Relaxed surfaces of TeNa4ZnO6 (C2/m)

Miller indices refer to the conventional cell with roughly a = 5.5 Å, b = 10.1 Å, c = 5.5 Å, beta = 112.8°. A slab's termination, or an adsorbate's site, needn't be the most stable one. Unless it was free, the lattice is the bulk crystal's, which may come from another functional.

A (11-1) slab (12 Na, 18 O, 3 Te and 3 Zn atoms), relaxed in r2SCAN:
36
Lattice="5.6506 0 0 1.614 5.7908 0 0 0 26.839" pbc="T T F"
O 5.236 3.176 7.475
Na 0.891 1.346 7.843
Na 1.577 4.143 7.764
O 2.787 2.341 8.61
O 3.528 5.159 8.57
Te 4.358 3.433 9.109
Zn 3.445 0.567 9.308
O 5.126 1.694 9.745
O 5.895 4.573 9.728
Na 1.517 2.693 10.591
Na 2.274 5.557 10.553
O 3.582 3.666 10.849
O 2.361 0.864 11.693
Na 4.397 1.876 11.997
Na 5.237 4.741 12.017
O 1.632 5.787 12.84
O 0.795 2.81 12.852
Te 1.57 1.078 13.42
Zn 2.377 3.974 13.42
O 3.122 2.16 13.999
O 3.959 5.138 13.987
Na 4.393 0.28 14.842
Na 5.168 3.207 14.822
O 0.779 1.293 15.146
O 6.823 4.282 15.99
Na 3.237 5.254 16.248
Na 2.48 2.391 16.286
O 3.665 0.462 17.094
O 4.509 3.375 17.111
Zn 5.346 1.589 17.531
Te 6.047 4.514 17.73
O 1.967 5.606 18.229
O 1.226 2.789 18.269
Na 2.249 0.811 18.996
Na 3.177 3.805 19.075
O 5.169 4.772 19.364
